Relaxed structures: P-3m1 CaI2(0001) on P-3m1 MgBr2(0001)

3 cells of CaI2(0001) on 4 of MgBr2(0001), with [01-10] along [11-20]; the film is strained by −1.3% and −1.3% in the plane and +1.2% along its normal. The learned potential PET-MAD placed the film on the substrate, for up to three pairs of terminations. DFT then relaxed up to 6 Å on each side of the interface, with the rest of the substrate held and the rest of the film rigid, and the same atoms of each slab alone.

The interface (24 Br, 9 Ca, 18 I and 12 Mg atoms), relaxed in r2SCAN+rVV10:
63
Lattice="7.6472 0 0 -3.8236 6.6227 0 0 0 50.4" pbc="T T F"
Br 1.914 1.105 6.76
Br 5.737 1.105 6.76
Br 0.002 4.416 6.76
Br 3.826 4.416 6.76
Mg 0 0.002 8.263
Mg 3.824 0.002 8.263
Mg -1.912 3.314 8.263
Mg 1.912 3.314 8.263
Br 0.003 2.209 9.758
Br 3.826 2.209 9.758
Br -1.909 5.52 9.758
Br 1.914 5.52 9.758
Br 1.912 1.104 13.018
Br 5.735 1.104 13.018
Br 0 4.415 13.018
Br 3.824 4.415 13.018
Mg 0 0 14.515
Mg 3.824 0 14.515
Mg -1.912 3.311 14.515
Mg 1.912 3.311 14.515
Br 0 2.208 16.012
Br 3.824 2.208 16.012
Br -1.912 5.519 16.012
Br 1.912 5.519 16.012
Br 1.921 1.11 19.293
Br 5.737 1.115 19.297
Br 0 4.418 19.294
Br 3.83 4.416 19.294
Mg 0.006 0.006 20.785
Mg 3.819 0.008 20.792
Mg -1.909 3.314 20.803
Mg 1.918 3.321 20.792
Br 0.022 2.207 22.292
Br 3.824 2.213 22.313
Br -1.913 5.512 22.299
Br 1.91 5.539 22.277
I 2.422 0.347 25.929
I -1.425 2.542 25.931
I 2.428 4.727 25.949
Ca -0.131 0.333 27.715
Ca 3.694 2.534 27.743
Ca -0.134 4.746 27.715
I 4.972 0.322 29.526
I 1.133 2.539 29.526
I -2.675 4.755 29.527
I 2.418 0.326 32.979
I -1.406 2.534 32.979
I 2.418 4.742 32.979
Ca -0.13 0.326 34.786
Ca 3.694 2.534 34.786
Ca -0.13 4.741 34.786
I 4.968 0.327 36.591
I 1.145 2.534 36.591
I -2.679 4.742 36.591
I 2.419 0.326 40.044
I -1.404 2.533 40.044
I 2.419 4.741 40.044
Ca -0.131 0.321 41.848
Ca 3.693 2.528 41.848
Ca -0.131 4.736 41.848
I 4.968 0.323 43.64
I 1.145 2.531 43.64
I -2.679 4.738 43.64

The strained slab of P-3m1 CaI2(0001) alone (9 Ca and 18 I atoms), relaxed in r2SCAN+rVV10:
27
Lattice="7.6472 0 0 -3.8236 6.6227 0 0 0 32" pbc="T T F"
I 2.418 0.326 7.141
I -1.407 2.535 7.141
I 2.413 4.741 7.14
Ca -0.131 0.325 8.935
Ca 3.693 2.534 8.935
Ca -0.132 4.742 8.938
I 4.966 0.328 10.736
I 1.144 2.534 10.735
I -2.681 4.743 10.736
I 2.418 0.326 14.2
I -1.406 2.534 14.2
I 2.418 4.742 14.2
Ca -0.13 0.326 16.006
Ca 3.694 2.534 16.006
Ca -0.13 4.741 16.006
I 4.968 0.327 17.811
I 1.145 2.534 17.811
I -2.679 4.742 17.811
I 2.419 0.326 21.264
I -1.404 2.533 21.264
I 2.419 4.741 21.264
Ca -0.131 0.321 23.068
Ca 3.693 2.528 23.068
Ca -0.131 4.736 23.068
I 4.968 0.323 24.86
I 1.145 2.531 24.86
I -2.679 4.738 24.86
